Relaxed structures: P4132 Ta3Al2C(100) on Pm-3m MgPd(100)

1 cell of Ta3Al2C(100) on 5 of MgPd(100), with [001] along [012]; the film is strained by −0.2% and −0.2% in the plane and +0.3% along its normal. The learned potential PET-MAD placed the film on the substrate, for up to three pairs of terminations. DFT then relaxed up to 6 Å on each side of the interface, with the rest of the substrate held and the rest of the film rigid, and the same atoms of each slab alone.

The interface (14 Al, 7 C, 20 Mg, 20 Pd and 21 Ta atoms), relaxed in r2SCAN+rVV10:
82
Lattice="3.1422 6.2844 0 -6.2844 3.1422 0 0 0 38.4" pbc="T T F"
Mg -0.002 0.003 7.245
Mg -3.144 3.145 7.245
Mg -0.002 3.145 7.245
Mg -3.144 6.287 7.245
Mg -0.002 6.287 7.245
Pd -1.57 1.573 8.71
Pd -4.712 4.715 8.71
Pd -1.57 4.715 8.71
Pd 1.572 4.715 8.71
Pd -1.57 7.857 8.71
Mg -6.283 3.143 10.321
Mg -3.14 3.143 10.321
Mg 0.002 3.143 10.321
Mg -3.14 6.285 10.321
Mg 0.002 6.285 10.321
Pd -1.57 1.571 11.877
Pd -4.712 4.714 11.877
Pd -1.57 4.714 11.877
Pd 1.572 4.714 11.877
Pd -1.57 7.856 11.877
Mg 0.012 6.289 13.438
Mg -3.125 3.139 13.468
Mg -0.004 3.123 13.478
Mg -3.17 6.296 13.456
Mg 3.136 6.276 13.473
Pd -4.74 4.679 15.025
Pd -1.558 4.738 14.952
Pd -1.546 7.839 14.96
Pd -1.584 1.511 15.072
Pd 1.524 4.765 15.051
Mg -3.197 6.265 16.496
Mg -0.04 3.162 16.628
Mg -3.066 3.254 16.652
Mg -0.239 6.288 16.726
Mg -2.899 9.277 16.728
Pd -1.511 1.39 17.946
Pd 1.558 4.741 18.064
Pd -4.67 4.978 18.359
Pd -3.964 2.23 18.942
Pd -1.504 4.219 18.974
C -0.258 2.181 19.417
Ta -2.675 6.57 19.519
Al 0.159 6.272 19.636
Ta 3.037 6.327 19.893
Ta 0.917 3.554 20.5
Al -3.649 4.159 20.616
Ta -1.615 2.2 21.126
C -3.478 7.712 21.103
Al -1.3 5.058 21.521
Ta -1.355 7.951 21.685
Ta 1.493 5.823 22.294
Al -5.527 4.356 22.45
Ta -3.488 6.344 22.832
C -2.671 1.378 22.852
Al -0.054 3.571 23.241
Ta -2.971 3.49 23.427
Ta -0.828 6.357 24.081
Al -2.515 8.734 24.238
Ta -1.369 1.377 24.624
C -2.685 5.31 24.624
Al 1.413 4.801 25.015
Ta -4.79 5.035 25.19
Ta -1.363 4.032 25.831
Al -3.74 2.35 25.991
C -0.334 2.178 26.396
Ta -2.658 6.637 26.376
Al 0.183 6.268 26.789
Ta -0.054 0.072 26.954
Ta 0.955 3.499 27.588
Al -3.667 4.251 27.781
C -3.468 7.686 28.149
Ta -1.663 2.214 28.173
Al -1.292 5.019 28.574
Ta -1.351 7.957 28.659
Ta 1.517 5.875 29.362
Al -5.561 4.364 29.633
Ta -3.481 6.295 29.765
C -2.658 1.393 30.004
Ta -2.969 3.429 30.42
Al -0.001 3.748 30.435
Ta -0.912 6.406 30.951
Al -2.571 8.541 31.227

The strained slab of P4132 Ta3Al2C(100) alone (14 Al, 7 C and 21 Ta atoms), relaxed in r2SCAN+rVV10:
42
Lattice="3.1422 6.2844 0 -6.2844 3.1422 0 0 0 25.6" pbc="T T F"
C -0.258 1.985 6.977
Ta -2.675 6.507 6.995
Al 0.158 6.336 7.099
Ta 2.987 6.263 7.224
Ta 0.909 3.469 7.753
Al -3.697 4.171 7.967
C -3.507 7.657 8.463
Ta -1.62 2.173 8.577
Al -1.31 5.027 8.879
Ta -1.359 7.974 8.997
Ta 1.514 5.805 9.644
Al -5.533 4.337 9.817
Ta -3.513 6.332 10.214
C -2.709 1.359 10.25
Al -0.054 3.56 10.594
Ta -2.986 3.492 10.806
Ta -0.833 6.35 11.447
Al -2.527 8.719 11.597
Ta -1.369 1.375 11.993
C -2.692 5.301 12.002
Al 1.401 4.793 12.388
Ta -4.802 5.027 12.563
Ta -1.375 4.024 13.204
Al -3.752 2.341 13.364
Ta -2.671 6.629 13.749
C -0.346 2.17 13.768
Al 0.171 6.26 14.162
Ta -0.067 0.063 14.327
Ta 0.943 3.491 14.96
Al -3.679 4.243 15.154
Ta -1.675 2.206 15.546
C -3.481 7.678 15.522
Al -1.305 5.011 15.946
Ta -1.363 7.949 16.032
Ta 1.505 5.867 16.734
Al -5.573 4.355 17.005
Ta -3.493 6.287 17.138
C -2.67 1.385 17.376
Ta -2.982 3.421 17.792
Al -0.013 3.739 17.807
Ta -0.924 6.398 18.324
Al -2.583 8.532 18.6

The interface (14 Al, 7 C, 20 Mg, 20 Pd and 21 Ta atoms), relaxed in r2SCAN+rVV10:
82
Lattice="3.1422 6.2844 0 -6.2844 3.1422 0 0 0 38.4" pbc="T T F"
Mg -0.002 0.003 7.355
Mg -3.144 3.145 7.355
Mg -0.002 3.145 7.355
Mg -3.144 6.287 7.355
Mg -0.002 6.287 7.355
Pd -1.57 1.573 8.819
Pd -4.712 4.715 8.819
Pd -1.57 4.715 8.819
Pd 1.572 4.715 8.819
Pd -1.57 7.857 8.819
Mg -6.283 3.143 10.431
Mg -3.14 3.143 10.431
Mg 0.002 3.143 10.431
Mg -3.14 6.285 10.431
Mg 0.002 6.285 10.431
Pd -1.57 1.571 11.986
Pd -4.712 4.714 11.986
Pd -1.57 4.714 11.986
Pd 1.572 4.714 11.986
Pd -1.57 7.856 11.986
Mg -3.156 3.118 13.584
Mg 0.016 3.17 13.582
Mg -3.143 6.278 13.572
Mg 0.002 6.291 13.584
Mg -3.139 9.419 13.573
Pd -1.504 1.575 15.119
Pd -4.736 4.709 15.1
Pd -1.602 4.695 15.115
Pd 1.65 4.712 15.174
Pd -1.651 7.853 15.192
Mg 0.03 6.27 16.591
Mg -3.079 3.057 16.682
Mg -0.058 3.216 16.777
Mg -3.179 6.077 16.795
Mg 0.067 0.272 16.982
Pd 1.707 4.695 18.141
Pd -1.612 7.857 18.156
Pd -1.215 5.115 18.633
Pd 1.103 7.284 18.772
Pd 0.47 2.286 19.27
Ta -3.248 3.445 19.661
Al -3.323 6.311 19.667
C -1.153 3.624 20.112
Ta -2.923 9.149 20.203
Al -0.867 7.101 20.473
Ta 0.7 4.74 20.687
Ta -1.428 1.872 21.351
Al -4.715 5.079 21.522
Ta -1.925 4.731 21.913
C 2.003 6.025 21.873
Al -3.982 2.72 22.278
Ta -3.202 7.319 22.444
Ta 0.217 6.326 23.09
Al 0.303 3.411 23.261
Ta -0.06 0.562 23.64
C -1.879 6.049 23.662
Al -2.058 2.63 24.043
Ta -3.741 5.015 24.225
Ta -1.608 7.864 24.873
Al 1.769 4.645 25.035
C -5.035 3.683 25.425
Ta -1.072 5.006 25.423
Al 0.983 7.003 25.813
Ta 0.216 2.4 25.986
Ta -3.2 3.4 26.594
Al -3.292 6.327 26.802
C -1.068 3.665 27.186
Ta -2.929 9.162 27.197
Al -0.935 7.125 27.586
Ta 0.762 4.757 27.768
Ta -1.41 1.84 28.355
Al -4.757 5.116 28.568
Ta -1.929 4.706 28.871
C 1.983 6.007 29.018
Al -3.981 2.731 29.387
Ta -3.15 7.328 29.521
Ta 0.053 6.343 30.138
Ta -0.034 0.662 30.479
Al 0.467 3.443 30.497
C -1.92 5.951 30.696
Al -2.022 2.546 31.12
Ta -3.578 4.935 31.133

The strained slab of P4132 Ta3Al2C(100) alone (14 Al, 7 C and 21 Ta atoms), relaxed in r2SCAN+rVV10:
42
Lattice="3.1422 6.2844 0 -6.2844 3.1422 0 0 0 25.6" pbc="T T F"
Ta -3.123 3.538 7.057
Al -3.26 6.387 7.071
C -1.193 3.742 7.496
Al -0.763 7.156 7.767
Ta -2.853 9.086 7.76
Ta 0.636 4.575 8.089
Ta -1.321 1.86 8.644
Al -4.747 5.073 8.819
C 1.97 5.999 9.204
Ta -1.94 4.727 9.315
Al -3.944 2.713 9.656
Ta -3.212 7.303 9.855
Ta 0.252 6.281 10.436
Al 0.321 3.375 10.625
Ta -0.048 0.542 10.995
C -1.861 6.06 11.04
Al -2.039 2.6 11.403
Ta -3.73 4.98 11.601
Ta -1.587 7.852 12.259
Al 1.771 4.629 12.41
C -5.033 3.667 12.8
Ta -1.07 4.99 12.798
Al 0.986 6.987 13.187
Ta 0.218 2.384 13.361
Ta -3.198 3.384 13.969
Al -3.29 6.312 14.177
C -1.066 3.65 14.56
Ta -2.927 9.146 14.571
Al -0.933 7.109 14.96
Ta 0.765 4.741 15.143
Ta -1.408 1.825 15.73
Al -4.755 5.101 15.943
Ta -1.927 4.69 16.245
C 1.985 5.991 16.392
Al -3.979 2.715 16.761
Ta -3.147 7.312 16.895
Ta 0.055 6.327 17.512
Ta -0.032 0.646 17.853
Al 0.47 3.427 17.871
C -1.918 5.935 18.07
Al -2.02 2.53 18.494
Ta -3.576 4.919 18.507

The interface (14 Al, 7 C, 20 Mg, 20 Pd and 21 Ta atoms), relaxed in r2SCAN+rVV10:
82
Lattice="3.1422 6.2844 0 -6.2844 3.1422 0 0 0 38.4" pbc="T T F"
Mg -0.002 0.003 7.316
Mg -3.144 3.145 7.316
Mg -0.002 3.145 7.316
Mg -3.144 6.287 7.316
Mg -0.002 6.287 7.316
Pd -1.57 1.573 8.78
Pd -4.712 4.715 8.78
Pd -1.57 4.715 8.78
Pd 1.572 4.715 8.78
Pd -1.57 7.857 8.78
Mg -6.283 3.143 10.392
Mg -3.14 3.143 10.392
Mg 0.002 3.143 10.392
Mg -3.14 6.285 10.392
Mg 0.002 6.285 10.392
Pd -1.57 1.571 11.947
Pd -4.712 4.714 11.947
Pd -1.57 4.714 11.947
Pd 1.572 4.714 11.947
Pd -1.57 7.856 11.947
Mg -3.149 3.135 13.542
Mg 0.025 3.152 13.516
Mg -3.147 6.265 13.532
Mg -0.004 6.3 13.533
Mg 3.138 6.276 13.533
Pd -1.542 1.568 15.057
Pd -4.784 4.661 15.085
Pd -1.531 4.719 15.058
Pd 1.624 4.718 15.087
Pd -1.618 7.867 15.136
Mg -0.064 3.092 16.606
Mg -3.185 3.156 16.642
Mg -3.12 6.128 16.618
Mg 0.12 6.363 16.632
Mg 0.007 0.215 17.124
Pd 1.645 4.492 17.953
Pd -1.422 4.794 18.13
Pd -1.605 7.708 18.197
Pd -1.981 2.106 18.739
Pd -4.13 4.529 18.865
Al 0.239 3.01 19.474
Ta 0.373 5.958 19.719
Ta -3.23 6.998 20.235
Al -3.944 2.365 20.372
Ta -1.921 4.35 20.84
C 2.105 5.655 20.878
Al -4.759 4.708 21.292
Ta -1.348 1.447 21.444
Ta 0.741 4.311 22.086
Al -0.917 6.727 22.138
C -1.115 3.318 22.604
Ta -2.915 8.748 22.619
Al -3.265 5.933 22.985
Ta -3.21 3.021 23.155
Ta 0.207 2.011 23.823
Al 0.977 6.618 23.981
C -5.018 3.305 24.386
Ta -1.069 4.618 24.381
Al 1.782 4.256 24.762
Ta -1.595 7.473 24.934
Ta -3.733 4.625 25.585
Al -2.048 2.249 25.76
Ta -0.054 0.193 26.148
C -1.877 5.655 26.15
Al 0.307 3.034 26.532
Ta 0.23 5.935 26.699
Ta -3.211 6.947 27.33
Al -3.95 2.352 27.519
Ta -1.927 4.34 27.905
C 2.022 5.671 27.908
Al -4.716 4.73 28.301
Ta -1.358 1.509 28.47
Ta 0.772 4.313 29.121
Al -0.931 6.725 29.259
Ta -2.873 8.816 29.566
C -1.119 3.304 29.651
Al -3.37 6.007 30.189
Ta -3.203 2.972 30.338
Ta 0.04 1.981 30.908
Al 1.033 6.489 31.044
C -5.009 3.521 31.139
Ta -1.167 4.699 31.147

The strained slab of P4132 Ta3Al2C(100) alone (14 Al, 7 C and 21 Ta atoms), relaxed in r2SCAN+rVV10:
42
Lattice="3.1422 6.2844 0 -6.2844 3.1422 0 0 0 25.6" pbc="T T F"
Al 0.166 3.151 6.972
Ta 0.177 5.796 7.275
Al -3.865 2.202 7.83
Ta -3.217 6.954 7.788
C 2.089 5.645 8.179
Ta -1.916 4.382 8.456
Al -4.751 4.682 8.582
Ta -1.377 1.395 8.867
Ta 0.774 4.356 9.585
Al -0.931 6.707 9.664
Ta -2.909 8.743 10.011
C -1.064 3.275 10.05
Al -3.289 5.91 10.444
Ta -3.195 2.976 10.616
Ta 0.222 1.991 11.265
Al 0.992 6.607 11.437
C -5.024 3.286 11.819
Ta -1.073 4.606 11.833
Al 1.788 4.249 12.233
Ta -1.598 7.472 12.395
Ta -3.731 4.615 13.038
Al -2.046 2.239 13.213
Ta -0.052 0.183 13.601
C -1.875 5.645 13.603
Al 0.309 3.024 13.985
Ta 0.233 5.925 14.152
Ta -3.209 6.937 14.783
Al -3.948 2.342 14.972
Ta -1.925 4.33 15.358
C 2.024 5.661 15.361
Al -4.714 4.72 15.754
Ta -1.355 1.499 15.923
Ta 0.775 4.303 16.574
Al -0.928 6.715 16.712
Ta -2.87 8.806 17.019
C -1.117 3.294 17.104
Al -3.368 5.997 17.641
Ta -3.2 2.962 17.791
Ta 0.042 1.972 18.36
Al 1.036 6.479 18.497
C -5.007 3.511 18.592
Ta -1.164 4.689 18.6
